Relaxed structures from a DFT study of a Si dangling bond (backed by two Si and one O) near the interface of Al2O3/SiO2 on Si(001)

They can include metastable forms and reference structures, such as a clean host or a free molecule. Learned potentials proposed many of the starting structures, and made any amorphous part.

A periodic cell (Al42H3O119Si118, net moment 1 μB), relaxed in HSE06:
282
Lattice="10.8885 0 0 0 10.8885 0 -0.3053 0.1939 35.7492" pbc="T T T"
Si 7.104 7.075 0.098
Si 1.061 6.546 0.293
Si 6.615 1.125 0.419
Si 9.307 9.327 0.439
Si 9.839 4.261 0.542
Si 3.616 3.539 0.555
Si 4.315 9.936 0.562
Si 2.002 1.788 0.652
Si 5.491 8.151 1.532
Si 2.702 5.422 1.615
Si 8.178 5.515 1.614
Si 5.456 2.701 1.743
Si 0.028 8.162 1.689
Si 8.179 10.888 1.748
Si 0.159 2.722 1.785
Si 2.882 0.131 2.033
Si 4.122 6.801 2.929
Si 9.599 1.361 3.047
Si 6.841 4.133 2.998
Si 9.542 6.822 3.072
Si 1.394 9.535 3.073
Si 6.813 9.488 3.054
Si 1.426 4.137 3.153
Si 4.247 1.444 3.326
Si 8.222 2.755 4.367
Si 5.472 5.476 4.368
Si 2.786 8.151 4.372
Si 8.199 8.185 4.428
Si 0.035 10.894 4.435
Si 2.796 2.81 4.533
Si 0.008 5.46 4.455
Si 5.549 10.846 4.522
Si 1.402 1.384 5.791
Si 6.916 1.378 5.787
Si 9.553 4.082 5.802
Si 4.16 4.16 5.837
Si 1.413 6.82 5.766
Si 6.831 6.82 5.766
Si 4.12 9.505 5.803
Si 9.563 9.546 5.795
Si 5.526 2.738 7.122
Si 8.193 5.466 7.133
Si 0.056 8.183 7.123
Si 2.761 10.9 7.134
Si 0.047 2.733 7.165
Si 2.764 5.492 7.169
Si 5.489 8.163 7.165
Si 8.239 10.916 7.172
Si 4.146 1.381 8.47
Si 9.596 1.366 8.534
Si 1.412 4.112 8.527
Si 6.841 4.112 8.497
Si 4.112 6.835 8.538
Si 9.581 6.824 8.488
Si 1.411 9.533 8.491
Si 6.862 9.542 8.515
Si 8.224 2.77 9.824
Si 5.459 10.885 9.848
Si 2.818 2.752 9.851
Si 5.458 5.448 9.866
Si 0.05 5.495 9.883
Si 2.752 8.197 9.888
Si 8.244 8.183 9.873
Si 0.065 10.862 9.863
Si 1.474 1.333 11.145
Si 6.83 1.409 11.117
Si 9.566 4.119 11.205
Si 6.833 6.814 11.183
Si 4.111 4.134 11.289
Si 1.404 6.861 11.288
Si 4.108 9.528 11.261
Si 9.64 9.498 11.273
Si 8.218 0.073 12.414
Si 0.135 2.728 12.416
Si 5.527 2.737 12.549
Si 8.16 5.469 12.558
Si 5.48 8.133 12.581
Si 2.744 10.894 12.616
Si 2.734 5.512 12.685
Si 0.094 8.166 12.77
Si 9.618 1.425 13.703
Si 6.874 9.615 13.745
Si 4.13 1.407 13.876
Si 1.297 4.073 13.932
Si 6.873 4.067 13.962
Si 9.504 6.716 14.019
Si 4.168 6.823 14.099
Si 1.47 9.614 14.177
Si 8.673 3.049 15.081
Si 8.391 8.498 15.093
Si 5.418 10.805 15.109
Si 2.927 2.944 15.173
Si 10.342 4.842 15.209
Si 10.571 10.815 15.227
Si 5.258 5.096 15.335
Si 3.209 8.539 15.44
O 9.623 9.506 15.376
O 4.032 4.062 15.594
O 4.398 9.627 15.602
H 6.066 0.523 16.297
O 8.296 2.216 16.465
O 2.337 2.366 16.582
H 10.732 5.151 16.613
O 7.718 8.344 16.583
O 10.435 0.647 16.697
O 5.81 5.356 16.841
O 2.939 8.169 17.032
Si 9.187 1.329 17.503
Si 8.082 7.83 18.045
O 7.88 6.249 18.061
Si 2.58 2.381 18.168
O 3.837 10.406 18.241
O 8.316 0.279 18.349
Si 6.506 5.419 18.283
Si 3.264 8.903 18.435
O 4.149 2.008 18.54
O 9.814 2.427 18.513
O 9.573 8.068 18.625
O 1.63 1.294 18.883
O 2.307 3.834 18.85
O 6.941 4.023 18.97
O 7.081 8.651 19.145
O 1.845 9.029 19.231
Si 4.328 0.604 19.314
O 5.67 6.155 19.405
O 4.211 8.273 19.53
Al 7.602 10.364 19.691
O 5.833 0.239 19.894
Si 9.944 2.715 20.069
Al 5.737 7.726 20.06
O 0.095 3.912 20.279
Si 1.709 4.034 20.346
Si 9.672 8.027 20.253
Al 1.536 1.027 20.577
Si 7.069 3.803 20.566
O 9.167 9.552 20.622
O 3.487 0.708 20.746
O 10.542 1.331 20.819
O 8.535 3.091 20.75
Si 1.557 8.778 20.771
O 8.917 6.805 20.895
O 0.255 7.892 20.861
O 5.902 2.819 21.036
O 2.143 5.42 20.952
O 2.14 2.671 21.243
O 7.794 0.466 21.295
Al 6.237 1.187 21.416
O 1.382 10.273 21.489
O 7.151 5.046 21.633
Al 9.483 10.98 21.648
O 6.043 7.969 21.751
O 2.518 8.151 21.93
Al 3.543 1.927 22.234
Al 8.793 5.632 22.159
Al 2.84 6.386 22.175
O 4.461 5.827 22.508
O 5.142 1.16 22.788
O 9.849 4.531 22.9
Al 6.247 5.963 23.043
Al 2.341 9.928 23.058
Al 5.559 8.63 23.245
O 9.995 10.882 23.253
O 2.589 0.826 23.377
O 3.346 3.164 23.547
O 4.037 9.543 23.514
O 8.054 6.447 23.552
O 2.317 5.834 23.783
Al 4.001 4.77 23.93
O 5.867 4.55 24.066
O 6.386 9.995 24.092
Al 4.915 10.999 24.161
O 0.494 2.472 24.253
O 5.785 7.277 24.295
Al 10.108 3.749 24.381
Al 10.178 1.164 24.486
Al 2.197 2.193 24.519
O -0.157 7.539 24.472
O 1.661 9.431 24.619
Al 1.028 6.29 24.847
Al 8.999 7.213 24.794
O 8.955 2.368 24.904
O 8.828 8.952 25.034
Al -0.147 9.273 25.234
O -0.068 4.979 25.425
Al 7.318 9.631 25.549
O -0.119 0.164 25.735
O 4.089 4.724 25.709
Al 3.127 9.402 25.69
O 4.152 10.955 25.745
Al 5.924 4.262 25.8
O 3.75 7.783 25.932
O 5.773 2.327 25.984
Al 5.391 7.206 26.019
Al 7.627 2.14 26.217
O 2.659 2.186 26.224
O 7.69 0.246 26.317
O 7.602 3.939 26.377
O 1.484 6.564 26.534
O 8.843 6.757 26.519
O 6.232 8.676 26.631
O 6.278 5.859 26.724
Al 4.318 1.725 26.829
O -0.159 9.076 27.043
Al 0.269 5.36 27.208
Al 3.317 4.704 27.254
Al 7.974 5.394 27.32
O 2.485 9.221 27.344
Al 0.167 11.001 27.474
O 1.637 4.232 27.563
Al 2.621 7.455 27.551
O -0.064 2.077 27.709
Al 9.591 7.94 27.727
O 9.645 4.526 27.823
Al 1.657 2.425 27.88
O 8.105 1.917 27.959
O 4.169 3.324 27.999
O 3.89 6.211 27.971
O 1.761 0.589 28.076
Al 8.118 10.974 28.065
O 8.177 8.916 28.24
O 4.356 0.713 28.411
Al 9.462 2.872 28.434
Al 6.398 8.768 28.435
O 10.56 6.63 28.488
Al 3.025 10.368 28.513
O 9.773 10.854 28.716
O 4.636 9.04 28.894
O 6.665 10.727 29.003
O 8.076 5.763 29.334
O 6.033 7.141 29.426
O 2.31 7.25 29.424
Si 5.464 0.707 29.711
O 2.255 2.741 29.687
Al 9.895 5.312 29.663
Al 4.126 6.733 29.694
Al 4.031 3.275 29.772
O 9.362 3.564 30.054
O 5.352 2.213 30.222
O 0.802 4.854 30.246
O 2.833 9.892 30.223
O 4.104 5.023 30.44
Si 9.949 10.764 30.363
Si 7.108 6.479 30.463
Si 4.318 9.246 30.522
O 0.563 0.181 30.692
Al 1.224 6.702 30.741
O 9.676 9.229 30.722
O 8.934 0.938 30.932
Si 1.381 3.455 30.942
O 5.145 10.566 30.948
O 10.258 6.651 30.996
O 4.34 7.823 31.179
O 7.857 7.65 31.277
Al 9.439 2.517 31.48
Al 1.691 10.13 31.527
Si 9.402 7.918 31.583
O 0.267 2.692 31.747
O 6.581 5.605 31.727
O 2.701 3.625 31.933
Si 3.381 5.099 31.995
O 2.241 6.169 32.034
O 1.17 8.463 31.981
O 8.32 2.888 32.682
O 2.553 10.94 32.756
O 4.464 5.326 33.133
O 9.801 8.057 33.144
Si 6.053 5.559 33.295
Si 0.478 8.384 33.488
Si 7.736 3.115 34.115
O 6.626 4.284 34.055
O 0.582 9.894 34.055
Si 1.965 10.772 34.224
O 6.335 6.792 34.325
O 1.111 7.362 34.556
O 6.999 1.844 34.793
O 1.551 1.279 34.914
H 3.647 3.951 34.88
O 8.941 3.585 35.074
O 2.982 9.834 35.079
O 7.913 8.434 35.589
O 5.164 0.242 35.718
O 10.557 5.575 35.681

A periodic cell (Al42H3O119Si118, charge -1), relaxed in HSE06:
282
Lattice="10.8885 0 0 0 10.8885 0 -0.3053 0.1939 35.7492" pbc="T T T"
Si 7.124 7.103 0.093
Si 9.392 9.442 0.095
Si 1.03 6.623 0.344
Si 6.663 1.104 0.468
Si 9.858 4.291 0.538
Si 2.024 1.795 0.632
Si 3.629 3.558 0.573
Si 4.332 9.942 0.569
Si 5.507 8.157 1.539
Si 2.694 5.448 1.617
Si 8.186 5.532 1.614
Si 10.814 8.255 1.654
Si 8.254 10.8 1.7
Si 0.163 2.719 1.764
Si 5.47 2.698 1.754
Si 2.87 0.125 2.023
Si 4.127 6.812 2.93
Si 9.583 1.346 3.014
Si 6.851 4.143 2.996
Si 6.837 9.507 3.044
Si 1.425 4.137 3.141
Si 9.557 6.845 3.063
Si 1.372 9.52 3.052
Si 4.241 1.44 3.318
Si 8.234 2.755 4.351
Si 0.001 5.462 4.442
Si 5.477 5.483 4.365
Si 2.784 8.165 4.361
Si 8.196 8.184 4.424
Si 0.036 10.903 4.415
Si 2.793 2.81 4.526
Si 5.551 10.842 4.51
Si 1.397 1.385 5.785
Si 6.917 1.381 5.77
Si 9.556 4.082 5.795
Si 4.161 4.162 5.828
Si 1.414 6.822 5.751
Si 6.833 6.825 5.767
Si 4.12 9.511 5.799
Si 9.564 9.551 5.78
Si 5.528 2.738 7.112
Si 8.194 5.466 7.128
Si 0.056 8.186 7.11
Si 2.758 10.904 7.128
Si 0.046 2.734 7.161
Si 2.762 5.495 7.159
Si 5.488 8.166 7.162
Si 8.238 10.918 7.16
Si 4.146 1.383 8.462
Si 9.594 1.365 8.528
Si 1.411 4.115 8.52
Si 6.841 4.112 8.491
Si 4.11 6.837 8.533
Si 9.582 6.828 8.48
Si 1.408 9.534 8.484
Si 6.863 9.546 8.508
Si 2.817 2.754 9.845
Si 8.222 2.769 9.82
Si 5.458 10.887 9.843
Si 5.456 5.449 9.861
Si 0.049 5.496 9.877
Si 2.749 8.198 9.883
Si 8.244 8.185 9.868
Si 0.062 10.861 9.859
Si 1.471 1.333 11.139
Si 6.828 1.41 11.114
Si 9.565 4.12 11.201
Si 6.831 6.815 11.177
Si 4.109 4.135 11.286
Si 1.402 6.862 11.284
Si 4.107 9.53 11.256
Si 9.637 9.498 11.272
Si 8.214 0.072 12.413
Si 0.133 2.728 12.414
Si 5.524 2.737 12.548
Si 8.157 5.47 12.556
Si 5.478 8.133 12.577
Si 2.741 10.895 12.613
Si 2.732 5.512 12.683
Si 0.091 8.166 12.768
Si 9.615 1.424 13.703
Si 6.871 9.614 13.746
Si 4.126 1.407 13.876
Si 1.296 4.073 13.931
Si 6.869 4.067 13.961
Si 9.502 6.716 14.018
Si 4.166 6.824 14.098
Si 1.467 9.613 14.176
Si 8.669 3.048 15.079
Si 8.389 8.497 15.093
Si 5.413 10.804 15.108
Si 2.925 2.945 15.174
Si 10.339 4.842 15.207
Si 10.567 10.814 15.226
Si 5.254 5.096 15.336
Si 3.206 8.539 15.439
O 9.615 9.508 15.392
O 4.03 4.06 15.606
O 4.394 9.629 15.614
H 6.061 0.521 16.298
O 8.292 2.218 16.469
O 2.333 2.367 16.587
H 10.726 5.149 16.613
O 7.715 8.338 16.587
O 10.432 0.647 16.7
O 5.805 5.357 16.846
O 2.937 8.166 17.035
Si 9.184 1.329 17.502
Si 8.078 7.826 18.048
O 7.875 6.246 18.075
Si 2.576 2.379 18.17
Si 6.498 5.417 18.288
O 3.823 10.406 18.25
O 8.313 0.281 18.354
Si 3.26 8.898 18.438
O 4.144 2.006 18.547
O 9.81 2.426 18.516
O 9.568 8.063 18.633
O 1.627 1.292 18.89
O 2.303 3.831 18.859
O 6.932 4.021 18.976
O 7.077 8.649 19.151
O 1.841 9.014 19.238
Si 4.32 0.602 19.32
O 5.664 6.152 19.414
O 4.212 8.274 19.534
Al 7.594 10.364 19.691
O 5.825 0.236 19.898
Si 9.938 2.712 20.071
Al 5.735 7.722 20.07
O 0.089 3.909 20.285
Si 9.663 8.024 20.261
Si 1.703 4.029 20.354
Al 1.533 1.022 20.584
Si 7.062 3.8 20.572
O 9.159 9.551 20.627
O 3.484 0.709 20.755
O 10.536 1.327 20.821
O 8.529 3.088 20.752
Si 1.553 8.769 20.779
O 8.91 6.803 20.907
O 0.245 7.892 20.871
O 5.896 2.814 21.041
O 2.138 5.414 20.963
O 7.784 0.465 21.297
O 2.132 2.667 21.251
Al 6.226 1.182 21.423
O 1.382 10.266 21.493
O 7.144 5.04 21.643
Al 9.473 10.98 21.649
O 6.041 7.963 21.761
O 2.51 8.138 21.936
Al 3.536 1.923 22.245
Al 8.784 5.628 22.169
Al 2.834 6.376 22.189
O 4.454 5.818 22.523
O 5.137 1.16 22.8
O 9.836 4.521 22.905
Al 6.24 5.955 23.061
Al 2.34 9.925 23.067
Al 5.557 8.624 23.257
O 9.984 10.888 23.252
O 2.575 0.825 23.381
O 4.041 9.549 23.487
O 3.337 3.161 23.555
O 8.046 6.44 23.563
O 2.308 5.828 23.796
Al 3.995 4.762 23.949
O 5.861 4.541 24.08
O 6.381 9.989 24.111
Al 4.909 10.99 24.17
O 0.485 2.474 24.26
O 5.776 7.27 24.309
Al 10.096 3.749 24.393
Al 10.166 1.165 24.489
Al 2.187 2.189 24.527
O -0.168 7.537 24.472
O 1.659 9.425 24.625
Al 8.988 7.209 24.808
O 8.944 2.366 24.913
Al 1.019 6.293 24.858
O 8.816 8.949 25.035
Al -0.157 9.267 25.236
O -0.085 4.986 25.429
Al 7.311 9.627 25.572
O -0.121 0.157 25.724
O 4.084 4.71 25.725
Al 3.109 9.403 25.721
O 4.138 10.946 25.748
Al 5.92 4.256 25.817
O 3.738 7.788 25.931
O 5.765 2.32 26.009
Al 5.375 7.203 26.039
Al 7.621 2.134 26.24
O 2.654 2.177 26.227
O 7.693 0.243 26.335
O 7.597 3.934 26.394
O 1.466 6.575 26.542
O 8.827 6.759 26.53
O 6.219 8.673 26.648
O 6.273 5.853 26.731
Al 4.307 1.723 26.859
O -0.175 9.077 27.042
Al 0.259 5.363 27.217
Al 3.32 4.695 27.277
Al 7.97 5.391 27.343
O 2.468 9.211 27.368
O 1.631 4.233 27.546
Al 0.152 11 27.466
Al 2.602 7.447 27.576
O -0.081 2.076 27.676
Al 9.58 7.943 27.74
O 9.643 4.519 27.83
Al 1.639 2.422 27.865
O 8.099 1.912 27.98
O 4.151 3.311 28.03
O 3.892 6.219 27.96
O 1.741 0.582 28.068
Al 8.118 10.968 28.091
O 8.168 8.932 28.24
O 4.333 0.692 28.424
Al 9.462 2.866 28.446
O 10.547 6.631 28.485
Al 6.384 8.777 28.456
Al 2.988 10.361 28.549
O 9.785 10.864 28.727
O 4.615 9.02 28.914
O 6.646 10.723 29.005
O 8.076 5.752 29.337
O 6.039 7.145 29.429
O 2.31 7.229 29.438
O 2.207 2.715 29.645
Si 5.442 0.694 29.726
Al 9.91 5.308 29.678
Al 4.137 6.742 29.689
Al 3.985 3.259 29.824
O 9.381 3.551 30.066
O 5.322 2.197 30.235
O 0.811 4.851 30.233
O 2.806 9.873 30.249
O 4.125 5.042 30.419
Si 9.975 10.756 30.377
Si 7.112 6.478 30.469
Si 4.292 9.236 30.546
O 0.58 0.171 30.743
O 9.706 9.206 30.675
Al 1.241 6.734 30.802
O 8.955 0.928 30.937
Si 1.379 3.449 30.915
O 10.257 6.631 31.003
O 5.142 10.544 30.954
O 4.327 7.807 31.192
O 7.864 7.662 31.258
Al 9.456 2.506 31.504
Si 9.412 7.916 31.567
Al 1.696 10.125 31.616
O 6.595 5.61 31.733
O 0.287 2.71 31.771
O 2.79 3.566 31.811
O 1.201 8.385 31.94
Si 3.411 5.071 31.976
O 2.222 6.079 32.071
O 8.323 2.861 32.691
O 2.735 10.98 32.698
O 4.482 5.285 33.119
O 9.821 8.087 33.115
Si 6.065 5.55 33.309
Si 0.494 8.409 33.468
O 0.723 9.984 33.763
Si 7.759 3.111 34.135
O 6.645 4.274 34.05
Si 2.096 10.829 34.155
O 6.313 6.783 34.331
O 1.1 7.46 34.601
O 7.029 1.859 34.839
O 1.639 1.308 34.867
H 3.661 3.966 34.897
O 8.979 3.63 35.044
O 3.015 9.846 35.057
O 7.906 8.441 35.548
O 5.173 0.263 35.736
O 10.572 5.616 35.686
